Relaxed structures from a DFT study of cleavage through a sheet of Cr on Cu sites in the (111) plane of Cu (Fm-3m); 4.52 Cr per nm² or 1 per 4 primitive cells of the plane, neutral cell, cut between atomic planes 2.06 Å apart

They can include metastable forms, forms that only their symmetry keeps from distorting, and reference structures, such as a clean host or a free molecule. Many lattices were held, and may come from another functional. Learned potentials proposed many of the starting structures, and made any amorphous part.

A slab (1 Cr and 27 Cu atoms, net moment 4.4 μB), relaxed in r2SCAN with the first 4 atoms held:
28
Lattice="5.0534 0 0 2.5267 4.3764 0 0 0 24.9" pbc="T T F"
Cu 1.263 0.729 12.439
Cu 3.79 0.729 12.439
Cu 2.527 2.917 12.439
Cu 5.053 2.917 12.439
Cu 1.263 0.729 6.289
Cu 3.79 0.729 6.288
Cu 2.527 2.917 6.288
Cu 5.053 2.917 6.288
Cu 2.526 1.458 8.332
Cu 5.053 1.458 8.332
Cu 3.79 3.647 8.332
Cu 6.317 3.646 8.334
Cu 0 0 10.383
Cu 2.526 0 10.383
Cu 1.263 2.187 10.383
Cu 3.79 2.188 10.382
Cu 2.528 1.459 14.497
Cu 5.052 1.459 14.497
Cu 3.79 3.645 14.497
Cu 6.317 3.646 14.499
Cu 0.007 0.004 16.554
Cu 2.519 0.004 16.554
Cu 1.263 2.179 16.554
Cu 3.79 2.188 16.555
Cu 3.79 0.729 18.59
Cu 2.527 2.917 18.59
Cu 5.053 2.917 18.59
Cr 1.263 0.729 18.841

A periodic cell of the crystal with a sheet of the guest (CrCu27, net moment 4 μB), relaxed in r2SCAN with its height free:
{"group": "R-3m", "cell": {"a": 5.053, "c": 43.636}, "sites": [["Cr", "3a", 0, 0, 0], ["Cu", "6c", 0, 0, 0.1429], ["Cu", "6c", 0, 0, 0.2857], ["Cu", "6c", 0, 0, 0.4295], ["Cu", "9e", 0, 0.5, 0], ["Cu", "18h", 0.0004, 0.5002, 0.8569], ["Cu", "18h", 0.0008, 0.5004, 0.429], ["Cu", "18h", 0.0027, 0.5013, 0.2847]]}
